Relaxed structures from a DFT study of Hf(OEt)4 adsorbed on amorphous SiO2 with 4.1 OH per nm²

They can include metastable forms and reference structures, such as a clean host or a free molecule. Learned potentials proposed many of the starting structures, and made any amorphous part.

A slab (C8H44HfO124Si58), relaxed in r2SCAN+rVV10 with the first 68 atoms held:
235
Lattice="16.9037 0 0 -0.0083 17.1644 0 0 0 35" pbc="T T F"
H 10.616 1.342 5
H 2.16 9.924 5
H 2.668 0.668 5.221
H 15.612 7.37 5.189
H 7.798 8.538 5.236
H 11.116 9.251 5.221
H 7.156 15.953 5.189
H 16.245 17.12 5.236
O 8.445 7.943 5.618
O 16.893 16.526 5.618
O 2.127 1.013 5.933
O 10.575 9.595 5.933
O 16.772 5.327 6.092
O 8.316 13.909 6.092
H 2.018 3.974 6.212
H 10.465 12.556 6.212
Si 10.798 1.415 6.449
Si 15.903 6.655 6.436
Si 2.342 9.997 6.449
Si 7.447 15.237 6.436
O 12.301 2.023 6.744
Si 9.534 8.569 6.654
O 3.845 10.605 6.744
Si 1.078 17.151 6.654
H 5.013 0.811 6.884
H 13.46 9.393 6.884
Si 1.007 4.649 7.027
Si 9.455 13.231 7.027
O 9.667 2.399 7.086
O 14.518 6.223 7.147
O 2.218 8.501 7.092
O 1.211 10.981 7.086
O 6.062 14.805 7.147
O 10.665 17.083 7.092
O 10.306 7.273 7.21
O 1.85 15.855 7.21
O 16.693 7.598 7.481
O 8.237 16.18 7.481
O 14.925 2.126 7.704
O 6.469 10.708 7.704
O 0.374 0.865 7.784
O 1.732 5.891 7.81
O 8.822 9.447 7.784
O 10.179 14.474 7.81
O 10.386 4.781 7.875
O 1.93 13.363 7.875
Si 13.327 1.973 8
O 0.263 3.551 7.951
Si 1.32 7.47 7.968
Si 4.871 10.555 8
O 8.71 12.133 7.951
Si 9.767 16.052 7.968
Si 16.445 2.143 8.301
Si 9.608 3.451 8.312
Si 10.825 6.255 8.346
Si 7.989 10.725 8.301
Si 1.152 12.034 8.312
Si 2.369 14.837 8.346
O 13.062 0.506 8.647
O 4.606 9.089 8.647
O 8.096 3.811 8.835
O 16.543 12.393 8.835
O 12.956 3.131 9.101
O 4.5 11.713 9.101
O 10.351 2.717 9.562
O 1.894 11.3 9.562
O 10.039 6.651 9.685
O 1.583 15.233 9.685
Si 5.18 0.865 8.329
Si 13.627 9.446 8.327
O 14.782 10.55 8.436
O 6.317 1.985 8.454
O 12.415 6.21 8.659
Si 14.004 6.522 8.668
O 3.959 14.799 8.659
Si 5.55 15.105 8.67
O 14.186 8.085 8.992
O 5.741 16.67 8.987
O 3.835 1.235 9.159
O 12.29 9.837 9.16
O 1.253 7.871 9.537
O 9.71 16.448 9.54
Si 7.003 2.893 9.569
Si 15.456 11.461 9.553
O 14.902 5.77 9.805
O 6.44 14.354 9.809
O 16.495 1.979 9.903
O 8.03 10.558 9.902
Si 13.198 0.103 10.217
Si 4.748 8.677 10.215
O 14.262 12.323 10.236
O 5.818 3.754 10.271
O 2.115 2.525 10.547
O 6.161 7.983 10.502
O 10.546 11.111 10.545
O 14.61 16.584 10.502
O 7.909 1.989 10.577
O 16.355 10.561 10.57
Si 3.273 1.396 10.671
Si 13.176 3.009 10.703
O 3.531 7.753 10.71
Si 11.706 9.989 10.665
Si 4.712 11.58 10.707
O 11.981 16.342 10.728
O 0.162 4.377 10.769
O 8.596 12.957 10.774
Si 9.467 2.363 10.911
Si 0.569 2.8 10.909
Si 1.008 10.942 10.908
Si 8.997 11.378 10.92
O 14.657 3.515 11.036
Si 15.529 4.873 11.005
Si 1.964 8.099 10.964
O 6.188 12.097 11.035
Si 7.059 13.453 11.014
Si 10.408 16.679 10.975
O 13.118 1.453 11.105
Si 10.055 7.349 11.14
O 4.66 10.024 11.101
Si 1.602 15.93 11.141
O 11.178 8.541 11.207
O 2.727 17.117 11.219
O 8.627 8.032 11.375
O 0.175 16.627 11.369
O 10.194 1.049 11.49
O 1.736 9.63 11.489
O 4.442 2.003 11.653
Si 5.19 3.456 11.741
O 12.188 3.786 11.72
O 12.865 10.608 11.658
Si 13.627 12.054 11.702
O 3.712 12.341 11.727
O 9.383 3.672 11.849
Si 7.093 7.868 11.818
O 0.904 12.253 11.842
Si 15.548 16.463 11.81
O 1.43 7.174 12.172
O 9.874 15.76 12.186
O 4.139 4.546 12.342
O 10.221 6.19 12.268
O 12.589 13.186 12.255
O 1.745 14.769 12.27
O 0.382 2.24 12.405
O 6.796 6.373 12.365
O 8.82 10.818 12.414
O 15.248 14.973 12.363
O 15.428 5.448 12.514
O 6.95 14.021 12.522
O 6.49 3.636 12.711
O 14.914 12.232 12.688
O 15.274 0.507 12.882
O 6.806 9.077 12.876
Si 9.686 4.813 12.956
Si 1.216 13.388 12.953
H 13.065 1.625 13.449
Si 12.221 3.694 13.372
Si 6.846 5.098 13.369
Si 3.746 12.25 13.38
Si 15.28 13.687 13.353
Si 16.183 1.751 13.47
Si 7.723 10.299 13.496
H 4.635 10.205 13.609
Si 1.932 7.254 13.73
O 12.354 2.14 13.849
O 15.26 3.028 13.813
Si 4.107 5.241 13.831
O 3.474 6.711 13.758
O 6.793 11.587 13.802
Si 12.54 13.81 13.769
O 11.877 15.256 13.813
Si 10.344 15.846 13.756
O 10.822 4.241 13.937
Si 14.955 4.641 13.87
O 13.342 4.684 13.944
O 8.37 5.035 13.884
O 3.85 10.7 13.871
O 2.343 12.807 13.933
O 4.87 13.235 13.947
Si 6.485 13.194 13.874
O 16.798 13.612 13.882
H 10.953 8.555 14
H 10.96 0.858 14.107
H 2.435 9.428 14.135
H 12.595 9.15 14.305
H 11.425 11.882 14.272
O 10.329 0.167 14.361
O 5.629 5.326 14.423
O 1.815 8.718 14.365
O 14.049 13.924 14.392
O 1.045 6.23 14.634
O 9.412 14.88 14.64
C 11.763 8.583 14.731
O 11.656 12.74 14.663
O 0.127 1.248 14.755
O 3.124 4.394 14.825
O 8.448 9.706 14.792
H 3.178 3.437 14.869
H 1.552 5.452 14.923
H 12.101 7.56 14.908
H 7.901 14.405 15.004
H 16.383 5.824 15.064
H 9.258 10.142 15.149
O 15.542 5.336 15.179
O 7.079 13.894 15.175
H 16.562 0.943 15.532
H 9.831 14.461 15.462
O 10.794 10.548 15.758
C 11.274 9.219 16.012
H 10.457 8.632 16.447
H 12.084 9.253 16.755
H 15.162 11.84 16.762
O 10.303 13.833 16.787
Hf 11.324 12.114 16.917
O 13.208 12.283 17.13
H 14.816 13.537 17.106
C 14.568 12.509 17.395
H 9.078 15.359 17.39
C 9.682 14.567 17.845
H 11.397 15.813 18.224
H 9.003 13.904 18.391
O 10.685 11.534 18.613
C 10.719 15.16 18.775
C 14.889 12.275 18.856
H 15.95 12.449 19.044
H 14.652 11.248 19.141
H 11.306 14.369 19.251
H 14.31 12.951 19.488
H 10.239 15.745 19.561
H 9.623 10.255 19.791
C 10.371 11.05 19.89
H 12.058 9.717 20.03
H 9.912 11.86 20.469
C 11.606 10.532 20.598
H 12.345 11.327 20.706
H 11.349 10.16 21.591

A slab (C8H44HfO124Si58), relaxed in r2SCAN+rVV10 with the first 68 atoms held:
235
Lattice="16.9037 0 0 -0.0083 17.1644 0 0 0 35" pbc="T T F"
H 10.616 1.342 5
H 2.16 9.924 5
H 2.668 0.668 5.221
H 15.612 7.37 5.189
H 7.798 8.538 5.236
H 11.116 9.251 5.221
H 7.156 15.953 5.189
H 16.245 17.12 5.236
O 8.445 7.943 5.618
O 16.893 16.526 5.618
O 2.127 1.013 5.933
O 10.575 9.595 5.933
O 16.772 5.327 6.092
O 8.316 13.909 6.092
H 2.018 3.974 6.212
H 10.465 12.556 6.212
Si 10.798 1.415 6.449
Si 15.903 6.655 6.436
Si 2.342 9.997 6.449
Si 7.447 15.237 6.436
O 12.301 2.023 6.744
Si 9.534 8.569 6.654
O 3.845 10.605 6.744
Si 1.078 17.151 6.654
H 5.013 0.811 6.884
H 13.46 9.393 6.884
Si 1.007 4.649 7.027
Si 9.455 13.231 7.027
O 9.667 2.399 7.086
O 14.518 6.223 7.147
O 2.218 8.501 7.092
O 1.211 10.981 7.086
O 6.062 14.805 7.147
O 10.665 17.083 7.092
O 10.306 7.273 7.21
O 1.85 15.855 7.21
O 16.693 7.598 7.481
O 8.237 16.18 7.481
O 14.925 2.126 7.704
O 6.469 10.708 7.704
O 0.374 0.865 7.784
O 1.732 5.891 7.81
O 8.822 9.447 7.784
O 10.179 14.474 7.81
O 10.386 4.781 7.875
O 1.93 13.363 7.875
Si 13.327 1.973 8
O 0.263 3.551 7.951
Si 1.32 7.47 7.968
Si 4.871 10.555 8
O 8.71 12.133 7.951
Si 9.767 16.052 7.968
Si 16.445 2.143 8.301
Si 9.608 3.451 8.312
Si 10.825 6.255 8.346
Si 7.989 10.725 8.301
Si 1.152 12.034 8.312
Si 2.369 14.837 8.346
O 13.062 0.506 8.647
O 4.606 9.089 8.647
O 8.096 3.811 8.835
O 16.543 12.393 8.835
O 12.956 3.131 9.101
O 4.5 11.713 9.101
O 10.351 2.717 9.562
O 1.894 11.3 9.562
O 10.039 6.651 9.685
O 1.583 15.233 9.685
Si 5.179 0.865 8.328
Si 13.624 9.448 8.331
O 6.316 1.988 8.452
O 14.76 10.569 8.46
O 12.415 6.214 8.661
Si 14.005 6.525 8.668
O 3.959 14.8 8.66
Si 5.551 15.106 8.67
O 14.196 8.088 8.99
O 5.74 16.671 8.987
O 3.836 1.237 9.16
O 12.277 9.813 9.156
O 1.256 7.867 9.538
O 9.697 16.459 9.533
Si 7.003 2.893 9.567
Si 15.446 11.481 9.572
O 14.896 5.767 9.808
O 6.447 14.36 9.808
O 16.5 1.973 9.902
O 8.03 10.557 9.902
Si 13.197 0.094 10.215
Si 4.753 8.686 10.218
O 5.819 3.754 10.273
O 14.266 12.348 10.271
O 6.169 7.999 10.514
O 10.546 11.105 10.531
O 14.607 16.573 10.503
O 7.908 1.985 10.574
O 2.119 2.526 10.553
O 16.353 10.572 10.579
Si 3.275 1.395 10.673
Si 13.177 2.999 10.703
O 3.538 7.758 10.712
Si 11.709 9.989 10.666
Si 4.717 11.588 10.708
O 11.974 16.334 10.706
O 0.164 4.373 10.756
O 8.604 12.955 10.773
Si 9.467 2.353 10.908
Si 0.571 2.796 10.908
Si 1.008 10.945 10.91
Si 9.003 11.376 10.916
O 14.662 3.498 11.026
Si 15.529 4.858 10.995
Si 1.97 8.101 10.963
O 6.197 12.1 11.025
Si 7.068 13.455 11.009
Si 10.405 16.676 10.962
O 13.111 1.444 11.105
Si 10.067 7.348 11.139
O 4.66 10.033 11.104
Si 1.6 15.931 11.14
O 11.186 8.539 11.22
O 2.725 17.118 11.219
O 8.637 8.025 11.389
O 0.173 16.627 11.366
O 10.199 1.045 11.487
O 1.732 9.629 11.489
O 12.871 10.614 11.641
O 4.445 2.003 11.656
Si 5.193 3.455 11.742
O 12.2 3.78 11.73
Si 13.62 12.064 11.739
O 3.732 12.36 11.735
Si 7.102 7.875 11.829
Si 15.546 16.447 11.809
O 9.387 3.656 11.854
O 0.921 12.249 11.854
O 1.443 7.172 12.174
O 9.859 15.758 12.165
O 10.235 6.172 12.25
O 12.598 13.182 12.322
O 1.747 14.773 12.27
O 0.375 2.245 12.406
O 4.145 4.546 12.351
O 6.796 6.378 12.37
O 8.826 10.807 12.407
O 15.258 14.96 12.366
O 15.434 5.41 12.512
H 14.466 8.952 12.541
O 6.962 14.022 12.52
O 6.496 3.636 12.71
O 14.927 12.228 12.707
O 15.271 0.492 12.882
Si 9.694 4.805 12.947
O 6.837 9.072 12.905
H 15.965 8.125 12.982
Si 1.224 13.393 12.96
Si 12.223 3.681 13.379
Si 6.851 5.098 13.365
C 15.002 8.472 13.36
Si 3.765 12.275 13.389
Si 15.285 13.682 13.371
H 13.018 1.589 13.455
Si 16.186 1.728 13.468
Si 7.741 10.322 13.506
H 4.665 10.242 13.648
Si 1.95 7.263 13.73
H 14.429 7.6 13.682
O 11.939 15.34 13.703
Si 10.381 15.836 13.719
O 15.26 3.001 13.828
Si 4.117 5.243 13.838
O 3.489 6.716 13.766
O 6.771 11.584 13.782
Si 12.546 13.851 13.829
O 12.328 2.129 13.859
O 10.827 4.246 13.94
Si 14.963 4.611 13.87
O 8.378 5.038 13.878
O 3.863 10.724 13.882
O 2.359 12.828 13.939
Si 6.503 13.198 13.873
O 16.809 13.612 13.89
O 13.349 4.665 13.963
O 4.889 13.26 13.962
H 10.848 0.851 14.126
H 2.446 9.443 14.128
H 15.728 10.323 14.194
O 10.245 0.132 14.365
O 5.639 5.323 14.428
O 1.826 8.731 14.357
O 14.074 13.935 14.425
H 9.674 7.389 14.46
C 15.192 9.426 14.515
O 1.057 6.249 14.644
O 9.531 14.79 14.629
O 0.141 1.22 14.744
O 3.128 4.405 14.834
O 11.552 13.003 14.771
H 3.177 3.448 14.885
H 1.562 5.471 14.934
H 9.391 9.613 14.944
O 8.449 9.881 14.869
H 10.068 14.003 14.857
H 16.405 5.814 15.031
O 13.937 9.822 15.045
H 7.971 14.354 15.049
H 11.189 6.77 15.119
O 15.564 5.328 15.165
O 7.131 13.867 15.176
C 10.367 7.472 15.302
O 10.877 8.809 15.306
H 15.78 8.955 15.31
H 16.599 0.752 15.45
H 11.8 12.404 15.538
Hf 12.43 9.627 16.196
H 9.276 6.122 16.566
C 9.648 7.149 16.593
H 8.8 7.821 16.732
H 9.273 12.059 16.656
O 11.904 11.446 16.761
H 14.076 6.261 16.949
H 12.397 5.889 17.38
H 10.321 7.25 17.447
C 9.647 11.715 17.622
O 12.831 8.531 17.685
H 9.476 10.637 17.679
C 13.371 6.183 17.778
C 11.114 12.042 17.794
H 11.277 13.124 17.75
H 13.719 5.39 18.442
H 9.057 12.197 18.404
C 13.269 7.491 18.533
H 11.486 11.691 18.762
H 14.241 7.773 18.95
H 12.562 7.41 19.365

A slab (C8H44HfO124Si58), relaxed in r2SCAN+rVV10 with the first 68 atoms held:
235
Lattice="16.9037 0 0 -0.0083 17.1644 0 0 0 35" pbc="T T F"
H 10.616 1.342 5
H 2.16 9.924 5
H 2.668 0.668 5.221
H 15.612 7.37 5.189
H 7.798 8.538 5.236
H 11.116 9.251 5.221
H 7.156 15.953 5.189
H 16.245 17.12 5.236
O 8.445 7.943 5.618
O 16.893 16.526 5.618
O 2.127 1.013 5.933
O 10.575 9.595 5.933
O 16.772 5.327 6.092
O 8.316 13.909 6.092
H 2.018 3.974 6.212
H 10.465 12.556 6.212
Si 10.798 1.415 6.449
Si 15.903 6.655 6.436
Si 2.342 9.997 6.449
Si 7.447 15.237 6.436
O 12.301 2.023 6.744
Si 9.534 8.569 6.654
O 3.845 10.605 6.744
Si 1.078 17.151 6.654
H 5.013 0.811 6.884
H 13.46 9.393 6.884
Si 1.007 4.649 7.027
Si 9.455 13.231 7.027
O 9.667 2.399 7.086
O 14.518 6.223 7.147
O 2.218 8.501 7.092
O 1.211 10.981 7.086
O 6.062 14.805 7.147
O 10.665 17.083 7.092
O 10.306 7.273 7.21
O 1.85 15.855 7.21
O 16.693 7.598 7.481
O 8.237 16.18 7.481
O 14.925 2.126 7.704
O 6.469 10.708 7.704
O 0.374 0.865 7.784
O 1.732 5.891 7.81
O 8.822 9.447 7.784
O 10.179 14.474 7.81
O 10.386 4.781 7.875
O 1.93 13.363 7.875
Si 13.327 1.973 8
O 0.263 3.551 7.951
Si 1.32 7.47 7.968
Si 4.871 10.555 8
O 8.71 12.133 7.951
Si 9.767 16.052 7.968
Si 16.445 2.143 8.301
Si 9.608 3.451 8.312
Si 10.825 6.255 8.346
Si 7.989 10.725 8.301
Si 1.152 12.034 8.312
Si 2.369 14.837 8.346
O 13.062 0.506 8.647
O 4.606 9.089 8.647
O 8.096 3.811 8.835
O 16.543 12.393 8.835
O 12.956 3.131 9.101
O 4.5 11.713 9.101
O 10.351 2.717 9.562
O 1.894 11.3 9.562
O 10.039 6.651 9.685
O 1.583 15.233 9.685
Si 5.181 0.864 8.329
Si 13.627 9.445 8.327
O 14.785 10.546 8.435
O 6.319 1.984 8.456
O 12.415 6.209 8.66
Si 14.004 6.52 8.669
O 3.959 14.798 8.659
Si 5.55 15.104 8.669
O 14.183 8.084 8.994
O 5.741 16.668 8.988
O 3.836 1.235 9.159
O 12.289 9.839 9.159
O 1.252 7.872 9.536
O 9.707 16.453 9.538
Si 7.003 2.894 9.569
Si 15.459 11.458 9.551
O 14.902 5.77 9.806
O 6.441 14.35 9.806
O 16.494 1.979 9.903
O 8.027 10.554 9.904
Si 13.198 0.101 10.217
Si 4.746 8.673 10.212
O 14.267 12.325 10.228
O 5.817 3.754 10.271
O 2.114 2.522 10.549
O 6.16 7.974 10.486
O 14.61 16.581 10.499
O 7.909 1.991 10.579
O 16.357 10.559 10.57
O 10.538 11.109 10.551
Si 3.274 1.396 10.672
Si 13.175 3.007 10.704
O 3.529 7.749 10.709
Si 11.705 9.993 10.664
Si 4.71 11.576 10.706
O 11.979 16.343 10.725
O 0.161 4.375 10.772
O 8.593 12.95 10.786
Si 9.467 2.366 10.912
Si 0.568 2.797 10.911
Si 1.01 10.941 10.909
Si 8.989 11.37 10.929
O 14.655 3.514 11.035
Si 15.527 4.871 11.007
Si 1.962 8.098 10.964
O 6.187 12.092 11.036
Si 7.055 13.45 11.014
Si 10.406 16.682 10.973
O 13.119 1.451 11.105
Si 10.055 7.351 11.14
O 4.658 10.02 11.098
Si 1.604 15.931 11.141
O 11.18 8.544 11.211
O 2.731 17.115 11.22
O 8.626 8.035 11.373
O 0.179 16.633 11.364
O 10.193 1.051 11.492
O 1.738 9.63 11.489
O 4.443 2.004 11.654
Si 5.189 3.458 11.741
O 12.185 3.779 11.723
O 12.86 10.626 11.652
Si 13.627 12.069 11.691
O 3.713 12.339 11.728
O 9.383 3.677 11.847
Si 7.088 7.868 11.806
O 0.905 12.252 11.842
Si 15.553 16.463 11.804
O 1.425 7.172 12.169
O 12.606 13.232 12.213
O 9.867 15.759 12.178
O 4.139 4.548 12.342
O 10.224 6.194 12.27
O 1.744 14.769 12.27
O 0.38 2.236 12.406
O 6.795 6.375 12.36
O 8.823 10.81 12.429
O 15.263 14.969 12.352
O 15.422 5.444 12.517
O 6.94 14.024 12.519
O 6.489 3.639 12.71
O 14.909 12.236 12.686
O 6.783 9.088 12.844
O 15.274 0.502 12.88
Si 9.686 4.817 12.957
Si 1.219 13.387 12.953
Si 15.287 13.688 13.347
Si 12.214 3.686 13.375
Si 6.845 5.103 13.366
Si 3.746 12.245 13.381
H 13.038 1.609 13.451
Si 16.18 1.746 13.471
Si 7.705 10.287 13.498
H 4.618 10.188 13.579
Si 1.925 7.251 13.729
Si 12.56 13.846 13.733
Si 10.342 15.831 13.747
O 15.255 3.02 13.811
Si 4.106 5.244 13.831
O 3.469 6.712 13.756
H 11.06 9.597 13.759
O 6.799 11.591 13.804
O 11.896 15.293 13.777
O 12.334 2.132 13.853
O 10.818 4.242 13.937
Si 14.951 4.634 13.872
O 13.338 4.674 13.945
O 8.368 5.042 13.882
O 3.849 10.694 13.868
O 2.344 12.805 13.934
Si 6.482 13.196 13.872
O 16.801 13.608 13.884
O 4.868 13.23 13.952
H 10.91 0.84 14.14
H 2.425 9.425 14.138
H 11.097 12.184 14.069
O 10.285 0.14 14.381
O 5.628 5.332 14.42
O 1.805 8.714 14.364
O 14.054 13.942 14.381
O 1.04 6.223 14.63
H 12.048 7.498 14.631
O 11.692 12.734 14.594
O 9.447 14.807 14.603
H 12.532 9.947 14.673
O 0.123 1.243 14.757
O 3.125 4.396 14.825
C 11.503 9.576 14.762
O 8.383 9.651 14.795
H 3.194 3.442 14.889
H 1.548 5.449 14.923
H 7.914 14.398 14.985
H 16.377 5.817 15.067
O 15.539 5.326 15.181
H 9.21 10.022 15.194
O 7.081 13.908 15.166
C 11.492 8.161 15.298
H 10.468 7.793 15.377
H 9.848 14.366 15.432
H 16.557 0.961 15.543
O 10.747 10.456 15.6
H 11.957 8.118 16.285
H 15.141 12.456 16.555
O 10.222 13.649 16.727
Hf 11.299 11.957 16.803
O 13.18 12.172 17.028
H 14.095 14.684 17.018
H 9.982 16.297 17.123
C 14.464 12.599 17.404
H 8.421 14.353 17.421
C 14.455 14.052 17.832
C 9.462 14.299 17.755
C 10.015 15.681 18.023
H 9.753 8.809 18.119
H 8.386 9.928 18.068
H 15.461 14.375 18.106
H 14.822 11.961 18.22
H 11.05 15.621 18.365
O 10.651 11.313 18.475
C 9.126 9.465 18.725
H 9.491 13.683 18.659
H 13.802 14.192 18.696
H 9.426 16.179 18.797
C 9.967 10.522 19.412
H 8.598 8.857 19.463
H 9.335 11.175 20.026
H 10.701 10.056 20.081

A slab (C8H44HfO124Si58), relaxed in r2SCAN+rVV10 with the first 68 atoms held:
235
Lattice="16.9037 0 0 -0.0083 17.1644 0 0 0 35" pbc="T T F"
H 10.616 1.342 5
H 2.16 9.924 5
H 2.668 0.668 5.221
H 15.612 7.37 5.189
H 7.798 8.538 5.236
H 11.116 9.251 5.221
H 7.156 15.953 5.189
H 16.245 17.12 5.236
O 8.445 7.943 5.618
O 16.893 16.526 5.618
O 2.127 1.013 5.933
O 10.575 9.595 5.933
O 16.772 5.327 6.092
O 8.316 13.909 6.092
H 2.018 3.974 6.212
H 10.465 12.556 6.212
Si 10.798 1.415 6.449
Si 15.903 6.655 6.436
Si 2.342 9.997 6.449
Si 7.447 15.237 6.436
O 12.301 2.023 6.744
Si 9.534 8.569 6.654
O 3.845 10.605 6.744
Si 1.078 17.151 6.654
H 5.013 0.811 6.884
H 13.46 9.393 6.884
Si 1.007 4.649 7.027
Si 9.455 13.231 7.027
O 9.667 2.399 7.086
O 14.518 6.223 7.147
O 2.218 8.501 7.092
O 1.211 10.981 7.086
O 6.062 14.805 7.147
O 10.665 17.083 7.092
O 10.306 7.273 7.21
O 1.85 15.855 7.21
O 16.693 7.598 7.481
O 8.237 16.18 7.481
O 14.925 2.126 7.704
O 6.469 10.708 7.704
O 0.374 0.865 7.784
O 1.732 5.891 7.81
O 8.822 9.447 7.784
O 10.179 14.474 7.81
O 10.386 4.781 7.875
O 1.93 13.363 7.875
Si 13.327 1.973 8
O 0.263 3.551 7.951
Si 1.32 7.47 7.968
Si 4.871 10.555 8
O 8.71 12.133 7.951
Si 9.767 16.052 7.968
Si 16.445 2.143 8.301
Si 9.608 3.451 8.312
Si 10.825 6.255 8.346
Si 7.989 10.725 8.301
Si 1.152 12.034 8.312
Si 2.369 14.837 8.346
O 13.062 0.506 8.647
O 4.606 9.089 8.647
O 8.096 3.811 8.835
O 16.543 12.393 8.835
O 12.956 3.131 9.101
O 4.5 11.713 9.101
O 10.351 2.717 9.562
O 1.894 11.3 9.562
O 10.039 6.651 9.685
O 1.583 15.233 9.685
Si 5.186 0.865 8.327
Si 13.621 9.455 8.326
O 6.33 1.979 8.444
O 14.771 10.564 8.45
O 12.415 6.214 8.661
Si 14.003 6.532 8.663
O 3.957 14.799 8.657
Si 5.545 15.107 8.663
O 14.18 8.096 8.988
O 5.739 16.669 8.989
O 12.277 9.841 9.147
O 3.846 1.245 9.16
O 1.258 7.868 9.539
O 9.731 16.496 9.516
Si 7.014 2.88 9.565
Si 15.454 11.471 9.563
O 14.925 5.796 9.78
O 6.433 14.341 9.788
O 16.479 1.968 9.903
O 8.048 10.559 9.901
Si 13.214 0.098 10.211
Si 4.743 8.69 10.217
O 5.824 3.739 10.265
O 14.273 12.34 10.26
O 6.165 8.019 10.507
O 10.572 11.14 10.545
O 14.625 16.575 10.483
O 7.919 1.965 10.565
O 2.109 2.501 10.551
O 16.358 10.574 10.581
Si 3.281 1.39 10.671
Si 13.136 3.033 10.736
O 0.173 4.365 10.687
O 3.536 7.756 10.716
Si 11.716 9.999 10.66
Si 4.716 11.594 10.706
O 8.589 12.959 10.746
O 11.995 16.346 10.751
Si 9.477 2.341 10.915
Si 0.562 2.795 10.897
Si 1.014 10.944 10.914
Si 9.019 11.391 10.908
O 14.619 3.577 11.043
Si 15.556 4.888 10.966
Si 1.966 8.096 10.968
O 6.199 12.089 11.045
Si 7.059 13.455 10.992
Si 10.413 16.655 10.963
O 13.139 1.447 11.101
Si 10.057 7.361 11.132
O 4.641 10.039 11.106
Si 1.614 15.934 11.138
O 11.168 8.559 11.202
O 2.755 17.105 11.217
O 8.622 8.03 11.386
O 0.198 16.65 11.357
O 10.169 1.008 11.529
O 1.737 9.627 11.491
O 12.903 10.582 11.64
O 4.443 2.004 11.661
Si 5.194 3.455 11.733
Si 13.643 12.037 11.724
O 3.739 12.382 11.728
O 9.351 3.661 11.833
O 12.13 3.654 11.826
Si 7.088 7.891 11.825
Si 15.568 16.483 11.792
O 0.935 12.245 11.864
O 9.817 15.602 12.012
O 10.235 6.196 12.244
O 1.444 7.172 12.181
O 4.145 4.55 12.333
O 12.598 13.128 12.321
O 1.754 14.776 12.267
O 15.286 14.987 12.346
O 0.357 2.294 12.409
O 6.755 6.407 12.379
O 8.838 10.78 12.383
O 15.586 5.485 12.468
O 6.931 14.075 12.48
O 6.494 3.644 12.703
O 14.938 12.236 12.706
O 15.285 0.53 12.844
H 12.559 1.497 12.87
Si 9.7 4.816 12.909
O 6.809 9.108 12.891
Si 1.239 13.397 12.961
Si 15.301 13.709 13.339
Si 6.844 5.111 13.355
H 4.584 10.201 13.447
Si 3.785 12.291 13.381
O 9.528 13.428 13.447
Si 16.142 1.79 13.46
Si 7.739 10.345 13.468
Si 10.031 14.972 13.485
Si 12.258 3.663 13.581
O 12.401 1.975 13.704
O 13.38 4.83 13.653
Si 1.939 7.253 13.74
O 15.237 3.081 13.808
Si 14.975 4.707 13.779
O 8.376 5.066 13.842
Si 4.109 5.231 13.827
O 3.482 6.705 13.775
O 6.861 11.651 13.824
O 10.79 4.261 13.927
O 3.889 10.732 13.853
O 2.384 12.848 13.943
Si 6.541 13.261 13.858
O 16.817 13.624 13.883
Si 12.552 13.686 13.867
O 11.629 15.005 13.875
O 4.922 13.259 13.958
H 2.428 9.438 14.118
H 9.919 12.848 14.114
O 5.631 5.314 14.425
O 1.831 8.719 14.374
O 14.077 13.969 14.385
O 9.211 15.788 14.608
H 8.129 1.346 14.669
H 3.079 3.411 14.722
O 1.048 6.244 14.657
O 0.087 1.296 14.751
O 3.125 4.366 14.806
O 8.579 9.833 14.757
H 1.54 5.449 14.921
O 11.828 12.614 14.862
H 9.716 16.542 15.02
O 15.483 5.401 15.131
H 16.34 5.865 15.063
H 12.286 11.807 15.105
H 7.81 14.671 15.066
H 8.992 2.809 15.173
O 7.128 13.986 15.157
H 16.505 0.881 15.467
C 8.45 1.933 15.532
O 12.473 3.396 15.491
H 15.486 16.209 15.476
O 13.778 0.138 15.627
H 8.102 9.623 15.56
O 10.481 0.623 15.736
H 12.579 5.417 15.798
Hf 12.315 1.373 15.873
H 7.561 2.275 16.067
C 14.704 16.433 16.216
C 9.328 1.105 16.444
C 12.404 4.52 16.391
H 10.257 4.696 16.398
H 14.223 15.477 16.443
H 8.782 0.235 16.826
H 13.235 4.423 17.093
C 11.076 4.599 17.11
H 15.759 0.84 17.304
H 9.653 1.691 17.311
C 15.31 17.018 17.48
H 10.908 3.717 17.73
O 12.364 1.613 17.763
H 11.068 5.475 17.763
H 16.088 16.359 17.87
H 14.544 17.144 18.245
C 12.39 1.724 19.159
H 14.387 2.528 19.247
H 13.113 3.755 19.278
H 11.384 1.982 19.514
H 12.636 0.742 19.583
C 13.391 2.76 19.626
H 13.433 2.779 20.717
